Relaxed point defects in HgZn2Be2S5 (P2/c)

Each is one defect in a periodic cell, named by the atoms that it adds and removes. Nearby atoms may have rearranged, and its site needn't be the most stable one. Unless it was free, the lattice is the bulk crystal's, which may come from another functional.

P in place of one S atom (Be32Hg16PS79Zn32, charge -1), loosely relaxed in r2SCAN+rVV10:
160
Lattice="-10.5779 0 0.4216 -5.289 10.2211 0.2108 -3.082 0 -27.0489" pbc="T T T"
Hg -8.382 10.214 -26.824
Hg -11.002 7.616 -26.709
Hg -8.76 5.025 -26.53
Hg -16.343 7.61 -26.497
S -5.086 4.035 -25.16
S -7.563 1.229 -25.008
P -10.492 3.981 -25.032
S -7.499 6.455 -24.988
S -10.361 9.096 -24.936
S -12.92 1.241 -24.751
S -12.933 6.44 -24.802
S -15.69 9.171 -24.765
Zn -9.149 2.52 -23.861
Be -6.442 5.065 -23.863
Be -11.777 5.084 -23.691
Zn -9.047 7.609 -23.734
Be -11.722 10.119 -23.657
Zn -14.415 2.511 -23.536
Zn -14.447 7.656 -23.549
Be -17.029 10.149 -23.432
S -5.221 1.177 -22.644
S -7.536 3.756 -22.597
S -10.505 6.3 -22.457
S -7.51 8.891 -22.519
S -10.494 1.186 -22.446
S -12.826 3.782 -22.355
S -12.822 8.869 -22.35
S -15.783 6.306 -22.209
Be -6.335 2.486 -21.396
Zn -8.963 5.022 -21.293
Be -11.605 2.488 -21.191
Be -11.605 7.587 -21.178
Zn -8.96 10.155 -21.247
Zn -14.252 10.154 -21.061
Zn -14.248 5.039 -21.043
Be -16.895 7.59 -20.939
S -4.955 3.578 -20.177
S -7.599 1.389 -20.072
S -7.604 6.485 -20.073
S -10.236 3.582 -19.969
S -10.239 8.689 -19.961
S -12.88 1.4 -19.86
S -12.878 6.498 -19.855
S -15.517 8.693 -19.745
Be -3.577 2.487 -18.987
Zn -6.233 5.034 -18.905
Be -8.867 2.484 -18.778
Be -8.867 7.587 -18.776
Zn -11.514 5.034 -18.695
Zn -11.52 10.152 -18.698
Be -14.148 7.594 -18.56
Zn -16.807 10.154 -18.489
S -4.681 1.183 -17.701
S -7.658 3.765 -17.574
S -7.658 8.879 -17.583
S -9.972 1.186 -17.488
S -9.972 6.293 -17.484
S -12.945 3.768 -17.365
S -12.945 8.882 -17.363
S -15.262 6.293 -17.279
Zn -6.07 2.507 -16.403
Zn -6.075 7.623 -16.408
Be -8.735 5.042 -16.283
Be -8.735 10.152 -16.287
Zn -11.36 2.51 -16.191
Zn -11.362 7.622 -16.192
Be -14.025 5.043 -16.074
Be -14.025 10.156 -16.073
S -4.809 4.039 -15.193
S -7.605 1.288 -15.136
S -7.605 6.399 -15.138
S -10.099 4.041 -14.98
S -10.097 9.151 -14.982
S -12.894 1.285 -14.928
S -12.894 6.397 -14.927
S -15.39 9.152 -14.773
Hg -4.181 2.555 -13.421
Hg -6.828 0.001 -13.316
Hg -6.826 5.112 -13.317
Hg -9.47 2.555 -13.209
Hg -9.47 7.666 -13.21
Hg -12.116 0.001 -13.105
Hg -12.116 5.113 -13.104
Hg -14.76 7.667 -13.001
S -3.557 1.072 -11.65
S -6.048 3.824 -11.494
S -6.047 8.934 -11.493
S -8.846 1.073 -11.439
S -8.845 6.183 -11.44
S -11.335 3.824 -11.282
S -11.337 8.934 -11.282
S -14.137 6.184 -11.229
Be -4.919 0.07 -10.347
Be -4.919 5.18 -10.347
Zn -7.579 2.599 -10.228
Zn -7.584 7.713 -10.229
Be -10.206 0.069 -10.136
Be -10.205 5.18 -10.135
Zn -12.868 2.599 -10.019
Zn -12.873 7.712 -10.018
S -5.997 1.343 -9.052
S -3.682 3.927 -9.147
S -5.997 6.456 -9.056
S -8.967 3.929 -8.932
S -8.97 9.04 -8.933
S -11.282 1.345 -8.844
S -11.284 6.456 -8.846
S -14.259 9.04 -8.721
Zn -2.135 0.077 -7.938
Be -4.789 2.633 -7.857
Zn -7.425 0.073 -7.72
Zn -7.424 5.188 -7.721
Be -10.072 2.63 -7.645
Be -10.076 7.742 -7.646
Zn -12.713 5.184 -7.52
Be -15.366 7.741 -7.436
S -3.416 1.535 -6.671
S -6.054 3.73 -6.558
S -6.056 8.84 -6.564
S -8.703 1.531 -6.45
S -8.705 6.646 -6.454
S -11.341 3.729 -6.355
S -13.993 6.638 -6.252
S -11.343 8.835 -6.349
Be -2.04 2.635 -5.466
Zn -4.693 0.081 -5.367
Zn -4.689 5.189 -5.356
Be -7.326 2.632 -5.242
Be -7.326 7.746 -5.247
Zn -9.975 0.068 -5.146
Zn -9.977 5.185 -5.149
Be -12.617 7.73 -5.041
S -3.132 3.931 -4.198
S -6.119 1.345 -4.071
S -6.123 6.468 -4.069
S -8.43 3.932 -3.979
S -8.436 9.043 -3.979
S -11.42 1.347 -3.868
S -11.411 6.456 -3.849
S -13.725 9.008 -3.775
Be -1.911 0.079 -2.967
Zn -4.539 2.632 -2.867
Be -7.207 0.06 -2.78
Zn -4.52 7.686 -2.838
Zn -9.821 2.601 -2.675
Be -7.167 5.169 -2.745
Zn -9.828 7.726 -2.657
Be -12.504 5.198 -2.526
S -3.273 1.089 -1.681
S -5.997 3.883 -1.642
S -6.073 8.94 -1.622
S -8.588 1.027 -1.534
S -8.564 6.194 -1.482
S -11.347 3.833 -1.416
S -11.368 8.932 -1.415
S -13.885 6.133 -1.218
Hg -2.678 2.582 0.104
Hg -8.017 2.549 0.233
Hg -10.561 5.11 0.423
Hg -10.577 10.2 0.415

P in place of one S atom (Be32Hg16PS79Zn32, charge +1), loosely relaxed in r2SCAN+rVV10:
160
Lattice="-10.5779 0 0.4216 -5.289 10.2211 0.2108 -3.082 0 -27.0489" pbc="T T T"
Hg -5.725 2.541 -26.938
Hg -8.322 0.024 -26.831
Hg -13.59 5.107 -26.617
S -5.194 4.078 -25.184
S -7.576 1.25 -24.972
S -10.338 9.204 -24.998
S -8.509 5.594 -24.936
S -12.795 1.452 -24.83
P -10.17 4.139 -24.776
S -12.881 6.436 -24.806
S -15.729 9.136 -24.694
Be -6.593 4.806 -23.796
Zn -9.117 2.387 -23.662
Zn -9.279 7.669 -23.681
Zn -14.435 2.526 -23.559
Be -11.758 5.144 -23.592
Be -11.735 10.116 -23.649
Zn -14.461 7.565 -23.521
Be -17.112 10.199 -23.456
S -5.215 1.167 -22.663
S -7.59 8.834 -22.632
S -10.559 1.126 -22.402
S -7.567 3.64 -22.431
S -12.846 3.791 -22.374
S -12.857 8.851 -22.362
S -15.954 6.238 -22.319
S -10.554 6.318 -22.341
Be -6.39 7.556 -21.395
Be -6.313 2.397 -21.298
Be -11.659 2.473 -21.155
Zn -9 4.998 -21.175
Zn -8.984 10.111 -21.243
Zn -14.336 5.03 -21.067
Be -11.682 7.609 -21.098
Zn -14.278 10.1 -21.004
S -4.967 3.558 -20.163
S -7.631 6.479 -20.064
S -7.623 1.327 -20.035
S -12.919 1.359 -19.868
S -10.292 3.546 -19.944
S -12.961 6.471 -19.863
S -10.276 8.688 -19.943
S -15.585 8.639 -19.772
Be -3.598 2.46 -18.962
Zn -6.258 5.014 -18.875
Be -8.9 2.447 -18.747
Zn -11.57 5.025 -18.668
Be -8.901 7.579 -18.749
Zn -11.547 10.116 -18.621
Be -14.21 7.561 -18.54
Zn -16.841 10.119 -18.47
S -4.709 1.171 -17.686
S -7.693 3.743 -17.578
S -7.688 8.859 -17.571
S -10.009 1.15 -17.486
S -10.009 6.274 -17.493
S -12.975 3.742 -17.356
S -12.991 8.836 -17.353
S -15.3 6.269 -17.263
Zn -6.105 2.491 -16.38
Zn -6.108 7.599 -16.377
Be -8.771 5.019 -16.278
Be -8.762 10.136 -16.267
Zn -11.389 2.479 -16.172
Zn -11.39 7.59 -16.167
Be -14.057 5.016 -16.056
Be -14.06 10.122 -16.059
S -4.842 4.022 -15.186
S -7.638 1.26 -15.14
S -7.644 6.373 -15.137
S -10.128 4.017 -14.984
S -10.128 9.131 -14.983
S -12.923 1.266 -14.916
S -12.924 6.37 -14.921
S -15.421 9.129 -14.763
Hg -4.195 2.548 -13.413
Hg -6.846 5.103 -13.31
Hg -6.837 10.217 -13.303
Hg -9.478 2.548 -13.206
Hg -9.484 7.662 -13.205
Hg -12.128 5.099 -13.098
Hg -12.13 10.213 -13.101
Hg -14.772 7.653 -12.992
S -3.552 1.075 -11.639
S -6.041 3.83 -11.484
S -6.038 8.937 -11.48
S -8.837 1.075 -11.43
S -8.841 6.188 -11.432
S -11.327 3.825 -11.275
S -11.33 8.94 -11.273
S -14.129 6.182 -11.218
Be -4.911 0.074 -10.346
Be -4.911 5.185 -10.346
Zn -7.57 2.603 -10.234
Zn -7.576 7.714 -10.236
Be -10.196 0.073 -10.137
Be -10.199 5.184 -10.14
Zn -12.864 2.606 -10.027
Zn -12.865 7.714 -10.028
S -3.673 3.93 -9.134
S -5.982 1.35 -9.042
S -5.983 6.465 -9.045
S -8.958 3.935 -8.93
S -8.962 9.04 -8.927
S -11.273 1.353 -8.842
S -11.275 6.46 -8.841
S -14.247 9.042 -8.714
Zn -2.127 0.082 -7.966
Be -4.772 2.634 -7.861
Zn -7.411 0.075 -7.743
Be -10.063 2.639 -7.665
Zn -7.413 5.192 -7.748
Be -10.066 7.74 -7.661
Zn -12.704 5.191 -7.538
Be -15.354 7.751 -7.443
S -3.39 1.537 -6.654
S -6.04 3.74 -6.553
S -6.042 8.857 -6.558
S -8.683 1.551 -6.462
S -8.687 6.653 -6.451
S -11.331 3.734 -6.351
S -11.33 8.833 -6.346
S -13.971 6.656 -6.236
Be -2.003 2.631 -5.476
Zn -4.665 0.062 -5.402
Zn -4.667 5.195 -5.399
Be -7.314 2.645 -5.267
Be -7.319 7.765 -5.275
Zn -9.964 0.108 -5.196
Zn -9.961 5.187 -5.191
Be -12.6 7.753 -5.049
S -3.113 3.934 -4.194
S -6.107 1.336 -4.096
S -6.102 6.485 -4.084
S -8.421 3.944 -3.975
S -8.405 9.047 -3.958
S -11.371 1.361 -3.831
S -11.384 6.462 -3.841
S -13.689 9.089 -3.773
Be -1.879 0.087 -2.971
Zn -4.495 2.547 -2.964
Zn -4.593 7.84 -2.982
Be -7.186 0.128 -2.756
Be -7.179 5.209 -2.809
Zn -9.778 2.607 -2.65
Zn -9.789 7.707 -2.673
Be -12.405 5.116 -2.602
S -5.938 3.894 -1.751
S -3.25 1.08 -1.677
S -6.001 9.007 -1.577
S -8.509 6.199 -1.45
S -8.404 1.228 -1.385
S -11.333 3.824 -1.372
S -11.31 8.983 -1.412
S -13.729 6.393 -1.344
Hg -4.755 5.357 -0.181
Hg -7.527 2.944 0.193
Hg -10.407 0.202 0.335
Hg -7.867 7.732 0.266
Hg -13.132 7.857 0.45

P in place of one S atom (Be32Hg16PS79Zn32, atomic moments summing to 0.6 μB), loosely relaxed in r2SCAN+rVV10:
160
Lattice="-10.5779 0 0.4216 -5.289 10.2211 0.2108 -3.082 0 -27.0489" pbc="T T T"
Hg -5.732 2.558 -26.94
Hg -8.497 5.032 -26.756
Hg -16.335 7.644 -26.517
S -5.095 4.048 -25.169
S -7.553 1.235 -25.016
P -10.437 3.945 -24.987
S -7.639 6.351 -24.975
S -10.345 9.145 -24.956
S -12.868 1.315 -24.785
S -12.907 6.462 -24.827
S -15.711 9.142 -24.756
Zn -9.081 2.496 -23.801
Be -6.452 5.024 -23.848
Be -11.759 5.145 -23.68
Zn -9.109 7.645 -23.715
Be -11.714 10.135 -23.655
Zn -14.408 2.527 -23.536
Zn -14.429 7.645 -23.541
Be -17.033 10.173 -23.439
S -5.205 1.186 -22.653
S -7.521 3.751 -22.561
S -7.52 8.894 -22.555
S -10.486 1.191 -22.453
S -12.803 3.801 -22.384
S -10.507 6.319 -22.436
S -12.817 8.879 -22.358
S -15.802 6.303 -22.237
Be -6.314 2.477 -21.372
Zn -8.959 5.035 -21.265
Be -11.597 2.501 -21.188
Be -11.615 7.604 -21.156
Zn -8.955 10.157 -21.239
Zn -14.247 5.047 -21.049
Zn -14.241 10.154 -21.042
Be -16.898 7.598 -20.949
S -4.941 3.587 -20.183
S -7.588 1.388 -20.069
S -7.595 6.498 -20.078
S -10.234 3.588 -19.971
S -10.237 8.699 -19.963
S -12.872 1.406 -19.874
S -12.884 6.501 -19.86
S -15.523 8.696 -19.758
Be -3.568 2.491 -18.984
Zn -6.226 5.04 -18.897
Be -8.862 2.486 -18.771
Be -8.863 7.595 -18.77
Zn -11.513 5.042 -18.684
Zn -11.515 10.152 -18.676
Be -14.153 7.597 -18.556
Zn -16.806 10.157 -18.481
S -4.675 1.191 -17.705
S -7.654 3.77 -17.582
S -7.654 8.884 -17.585
S -9.97 1.188 -17.494
S -9.968 6.299 -17.491
S -12.941 3.772 -17.368
S -12.945 8.88 -17.366
S -15.26 6.299 -17.28
Zn -6.067 2.512 -16.398
Zn -6.073 7.626 -16.398
Be -8.733 5.044 -16.282
Be -8.732 10.156 -16.283
Zn -11.357 2.512 -16.185
Zn -11.359 7.622 -16.183
Be -14.023 5.045 -16.071
Be -14.024 10.156 -16.07
S -4.807 4.042 -15.193
S -7.602 1.289 -15.14
S -7.604 6.4 -15.14
S -10.096 4.043 -14.982
S -10.095 9.154 -14.983
S -12.891 1.288 -14.928
S -12.892 6.398 -14.927
S -15.387 9.154 -14.772
Hg -4.182 2.556 -13.419
Hg -6.828 0.003 -13.315
Hg -6.828 5.113 -13.315
Hg -9.469 2.556 -13.208
Hg -9.47 7.668 -13.208
Hg -12.116 0.002 -13.102
Hg -12.117 5.113 -13.102
Hg -14.76 7.667 -12.998
S -3.56 1.071 -11.645
S -6.05 3.823 -11.49
S -6.049 8.934 -11.487
S -8.848 1.072 -11.434
S -8.847 6.182 -11.435
S -11.337 3.823 -11.278
S -11.339 8.934 -11.278
S -14.138 6.183 -11.224
Be -4.921 0.067 -10.345
Be -4.921 5.178 -10.347
Zn -7.582 2.599 -10.23
Zn -7.586 7.711 -10.231
Be -10.208 0.068 -10.134
Be -10.207 5.178 -10.134
Zn -12.87 2.598 -10.021
Zn -12.875 7.711 -10.02
S -3.688 3.92 -9.14
S -6.001 1.34 -9.045
S -6.001 6.452 -9.048
S -8.973 3.923 -8.923
S -8.976 9.035 -8.924
S -11.286 1.342 -8.836
S -11.288 6.452 -8.838
S -14.263 9.034 -8.712
Zn -2.14 0.071 -7.944
Be -4.795 2.626 -7.858
Zn -7.427 0.067 -7.727
Zn -7.43 5.183 -7.729
Be -10.08 2.626 -7.644
Be -10.083 7.736 -7.646
Zn -12.721 5.179 -7.528
Be -15.371 7.735 -7.436
S -3.423 1.526 -6.662
S -6.065 3.721 -6.551
S -6.067 8.83 -6.555
S -8.709 1.523 -6.443
S -8.714 6.637 -6.444
S -11.355 3.722 -6.345
S -11.354 8.824 -6.338
S -13.999 6.629 -6.242
Be -2.05 2.625 -5.467
Zn -4.698 0.068 -5.378
Zn -4.697 5.178 -5.371
Be -7.34 7.739 -5.251
Zn -9.988 0.063 -5.16
Be -7.337 2.623 -5.248
Zn -9.995 5.181 -5.157
Be -12.63 7.721 -5.038
S -3.153 3.917 -4.181
S -6.132 1.33 -4.062
S -6.131 6.457 -4.065
S -8.446 3.924 -3.974
S -8.448 9.03 -3.965
S -11.433 1.334 -3.86
S -11.431 6.44 -3.831
S -13.738 9.007 -3.765
Be -1.924 0.066 -2.969
Zn -4.535 2.582 -2.887
Zn -4.549 7.697 -2.86
Be -7.221 0.047 -2.774
Be -7.208 5.186 -2.773
Zn -9.844 2.59 -2.687
Zn -9.843 7.707 -2.661
Be -12.517 5.165 -2.525
S -3.283 1.069 -1.665
S -6.05 3.842 -1.66
S -6.066 8.952 -1.605
S -8.586 1.044 -1.515
S -8.56 6.191 -1.461
S -11.357 3.818 -1.397
S -11.384 8.913 -1.399
S -13.91 6.142 -1.206
Hg -7.94 2.589 0.19
Hg -7.907 7.684 0.3
Hg -10.556 0.038 0.42
Hg -10.561 5.119 0.418
Hg -10.581 10.19 0.424
